Relaxed structures from a DFT study of interstitial F in amorphous In-Ga-Zn oxide (In:Ga:Zn = 1:1:4)

They can include metastable forms and reference structures, such as a clean host or a free molecule. Learned potentials proposed many of the starting structures, and made any amorphous part.

A periodic cell (FGa12In12O84Zn48, charge -1), relaxed in r2SCAN:
157
Lattice="12.4607 0 0 0 12.4607 0 0 0 12.4607" pbc="T T T"
Zn 3.853 3.152 0.027
O 10.782 6.437 0.037
O 7.5 7.734 0.03
O 11.315 11.338 0.043
Zn 5.888 12.011 0.05
O 2.019 2.391 0.075
Zn 11.29 8.286 0.06
O 2.564 9.982 0.064
Zn 9.447 10.476 0.161
Zn 2.348 0.521 0.253
O 7.899 11.658 0.349
Zn 1.226 5.66 0.404
Zn 7.66 5.829 0.444
In 2.513 8.017 0.418
Zn 6.928 2.742 0.539
O 11.518 1.495 0.625
O 3.206 4.915 0.677
O 4.181 0.084 0.818
Ga 4.532 6.069 1.178
O 0.683 7.426 1.172
O 5.451 9.808 1.211
In 0.169 3.055 1.272
Zn 3.757 10.753 1.428
O 8.512 1.966 1.506
O 5.268 2.909 1.489
Ga 11.854 12.395 1.474
O 10.575 3.974 1.619
O 10.101 9.227 1.62
O 1.202 11.98 1.611
Zn 8.384 8.315 1.706
O 6.149 5.655 1.809
Ga 10.55 5.861 1.764
O 8.822 6.387 1.99
Zn 8.129 0.181 2.103
O 3.594 7.344 2.187
Zn 4.712 1.187 2.317
O 1.008 4.649 2.346
Zn 2.816 3.885 2.415
Zn 5.218 8.495 2.639
O 3.06 2.009 2.913
O 6.253 0.232 3.121
In 9.363 3.011 3.124
Zn 0.573 7.686 3.105
Zn 5.791 3.892 3.226
O 7.171 8.761 3.171
O 3.159 10.469 3.21
Ga 1.388 10.998 3.222
O 11.332 12.005 3.156
Zn 7.364 6.149 3.252
O 11.346 6.452 3.417
O 0.243 9.589 3.366
Zn 6.801 10.709 3.39
O 0.184 2.377 3.513
In 10.596 10.069 3.507
O 8.685 11.303 3.492
O 7.698 4.164 3.621
O 4.013 4.75 3.63
Ga 3.525 6.475 4.143
Ga 1.815 1.681 4.173
In 12.41 4.654 4.195
O 5.086 7.423 4.291
Zn 11.565 0.939 4.434
O 1.712 6.758 4.367
O 9.611 1.49 4.602
O 1.446 12.355 4.577
O 10.431 4.065 4.723
Zn 5.884 1.166 4.851
O 8.158 6.724 4.915
Zn 3.983 10.951 4.858
Zn 10.155 7.076 4.997
O 5.634 3.041 5.136
O 5.88 10.28 5.089
Zn 8.69 12.323 5.165
Zn 8.597 4.855 5.285
In 6.639 8.285 5.322
O 10.567 8.952 5.302
Zn 3.822 3.747 5.538
O 2.245 2.631 5.676
O 4.416 0.222 5.797
O 3.499 5.688 6.079
O 0.482 4.841 6.232
O 2.7 10.407 6.204
O 7.178 0.576 6.329
O 11.944 1.334 6.3
Zn 1.64 6.414 6.32
In 10.177 2.596 6.425
Ga 1.477 11.771 6.391
Zn 5.923 11.561 6.579
O 12.349 10.985 6.683
O 8.485 3.722 6.78
Zn 12.222 9.104 6.813
O 9.379 11.434 6.775
O 10.079 6.339 6.88
Zn 9.421 9.526 6.883
In 6.506 3.37 7.131
O 6.419 5.524 7.126
O 7.774 8.466 7.084
O 4.926 8.032 7.164
In 0.872 2.696 7.282
Ga 4.752 6.215 7.312
Zn 3.835 1.102 7.455
Zn 8.104 6.436 7.472
O 1.293 7.934 7.456
O 4.406 3.045 7.574
Zn 11.592 5.313 7.606
Zn 11.079 12.199 7.571
O 1.894 0.575 7.73
In 3.322 9.264 7.772
Zn 8.296 0.205 7.968
O 11.431 3.446 8.007
O 5.243 10.552 8.07
O 9.821 1.36 8.165
O 10.79 8.955 8.241
Zn 6.315 8.846 8.373
Zn 10.249 7.201 8.764
O 4.009 5.628 8.916
O 1.86 3.414 9.024
O 4.969 0.762 9.099
Ga 3.617 3.832 9.051
O 7 3.152 9.208
O 2.097 9.78 9.327
Zn 0.912 0.082 9.387
O 11.927 6.358 9.351
Ga 10.625 2.442 9.493
O 8.596 6.367 9.465
Ga 5.764 11.585 9.5
O 11.554 11.714 9.479
O 7.542 11.965 9.548
In 0.94 7.925 9.629
F 4.306 8.412 9.785
Zn 10.992 9.96 9.934
O 12.301 1.733 10.054
Ga 5.783 2.109 10.103
Zn 8.234 4.442 10.086
O 6.97 8.979 10.088
O 10.113 3.946 10.48
Zn 3.805 6.601 10.49
O 4.397 3.239 10.633
Zn 8.438 7.909 10.722
Zn 3.115 10.654 10.705
Zn 1.132 2.978 10.798
O 9.668 1.474 11.018
Zn 11.359 5.358 10.968
O 1.997 6.865 11.128
O 12.44 9.06 11.108
O 5.038 10.9 11.051
O 1.758 12.08 11.068
Zn 8.176 0.357 11.158
Zn 11.283 0.39 11.182
O 9.786 9.181 11.231
O 6.463 1.329 11.64
In 5.837 8.916 11.784
O 0.253 4.31 11.932
Zn 0.705 10.637 11.961
O 7.891 4.156 12.063
O 4.562 7.232 12.149
Zn 9.669 2.969 12.372

A periodic cell (FGa12In12O84Zn48, charge -1), relaxed in HSE06:
157
Lattice="12.4607 0 0 0 12.4607 0 0 0 12.4607" pbc="T T T"
Zn 3.845 3.154 0.025
O 7.493 7.735 0.02
Zn 11.249 8.294 0.029
O 11.325 11.345 0.039
Zn 5.88 12.014 0.031
O 2.015 2.385 0.08
O 10.817 6.433 0.055
O 2.558 9.96 0.064
Zn 2.343 0.512 0.248
Zn 9.451 10.495 0.155
O 7.899 11.675 0.343
Zn 1.227 5.654 0.42
In 2.541 8.003 0.42
Zn 6.925 2.748 0.535
Zn 7.653 5.834 0.452
O 11.531 1.496 0.639
O 3.206 4.909 0.698
O 4.177 0.075 0.819
Ga 4.536 6.055 1.19
O 0.732 7.413 1.184
O 5.441 9.787 1.184
In 0.17 3.055 1.271
Zn 3.757 10.741 1.422
O 8.51 1.981 1.512
O 5.266 2.91 1.489
Ga 11.863 12.393 1.472
O 10.578 3.973 1.637
O 10.088 9.242 1.612
O 1.202 11.977 1.613
Zn 8.381 8.313 1.697
O 6.154 5.652 1.812
Ga 10.56 5.857 1.773
O 8.835 6.392 1.983
Zn 8.111 0.192 2.098
O 3.623 7.345 2.186
Zn 4.702 1.186 2.307
Zn 2.813 3.89 2.437
O 0.996 4.627 2.368
Zn 5.244 8.48 2.627
O 3.066 2.018 2.941
O 6.249 0.245 3.127
In 9.355 3.01 3.126
Zn 0.593 7.688 3.106
O 11.33 12.003 3.148
Zn 5.786 3.885 3.234
Zn 7.388 6.129 3.248
O 7.177 8.773 3.166
O 3.152 10.482 3.206
Ga 1.384 10.999 3.22
O 11.358 6.434 3.423
O 0.236 9.596 3.352
Zn 6.813 10.725 3.414
O 0.186 2.372 3.522
In 10.599 10.074 3.488
O 8.69 11.312 3.486
O 7.698 4.156 3.62
O 4.017 4.762 3.637
Ga 1.813 1.68 4.183
In 12.378 4.619 4.19
Ga 3.552 6.487 4.152
O 5.117 7.414 4.298
Zn 11.559 0.941 4.429
O 1.765 6.831 4.377
O 9.614 1.497 4.599
O 1.444 12.355 4.579
O 10.418 4.05 4.725
Zn 5.889 1.165 4.877
O 8.166 6.715 4.917
Zn 3.97 10.94 4.86
Zn 10.159 7.082 4.998
O 5.869 10.262 5.081
O 5.635 3.043 5.152
Zn 8.702 12.322 5.163
Zn 8.592 4.842 5.288
In 6.666 8.286 5.294
O 10.54 8.963 5.267
Zn 3.818 3.747 5.543
O 2.234 2.632 5.686
O 4.411 0.214 5.801
O 3.508 5.686 6.085
O 0.474 4.857 6.198
O 2.696 10.41 6.219
O 7.18 0.532 6.318
O 11.936 1.335 6.302
Zn 1.646 6.419 6.297
In 10.168 2.589 6.427
Ga 1.478 11.775 6.389
Zn 5.907 11.541 6.569
O 12.36 10.985 6.691
O 8.467 3.694 6.767
O 9.392 11.439 6.776
O 10.078 6.333 6.88
Zn 12.244 9.114 6.852
Zn 9.429 9.529 6.862
In 6.492 3.409 7.142
O 6.417 5.545 7.138
O 7.759 8.482 7.063
O 4.89 8.032 7.199
In 0.865 2.684 7.28
Ga 4.745 6.22 7.323
Zn 3.833 1.1 7.458
Zn 8.103 6.465 7.476
O 1.29 7.919 7.474
O 4.409 3.045 7.581
Zn 11.601 5.305 7.593
Zn 11.08 12.201 7.569
O 1.887 0.573 7.729
In 3.309 9.265 7.773
Zn 8.3 0.204 7.958
O 11.436 3.439 7.99
O 5.231 10.558 8.077
O 9.815 1.373 8.166
O 10.781 8.955 8.231
Zn 6.305 8.861 8.361
Zn 10.269 7.191 8.752
O 4.009 5.618 8.921
O 1.856 3.403 9.013
Ga 3.607 3.829 9.046
O 4.968 0.765 9.1
O 6.979 3.173 9.207
O 2.107 9.745 9.335
Zn 0.91 0.084 9.393
O 11.936 6.352 9.351
Ga 10.626 2.443 9.489
O 8.603 6.388 9.461
Ga 5.762 11.591 9.498
O 11.553 11.721 9.479
O 7.532 11.981 9.54
In 0.951 7.905 9.643
F 4.315 8.414 9.836
Zn 10.995 9.96 9.92
O 12.297 1.738 10.053
Ga 5.772 2.118 10.094
Zn 8.233 4.453 10.087
O 6.952 8.99 10.084
O 10.113 3.948 10.465
Zn 3.811 6.594 10.494
O 4.382 3.235 10.627
Zn 8.419 7.931 10.713
Zn 3.116 10.638 10.712
Zn 1.13 2.977 10.799
O 9.672 1.479 11.021
Zn 11.364 5.349 10.973
O 5.04 10.904 11.043
Zn 8.164 0.377 11.149
O 2.008 6.867 11.133
O 12.43 9.048 11.091
O 1.758 12.065 11.066
Zn 11.284 0.399 11.184
O 9.779 9.195 11.223
O 6.453 1.343 11.63
In 5.824 8.902 11.771
O 0.258 4.305 11.942
Zn 0.705 10.619 11.953
O 7.894 4.164 12.062
O 4.575 7.206 12.157
Zn 9.658 2.972 12.372
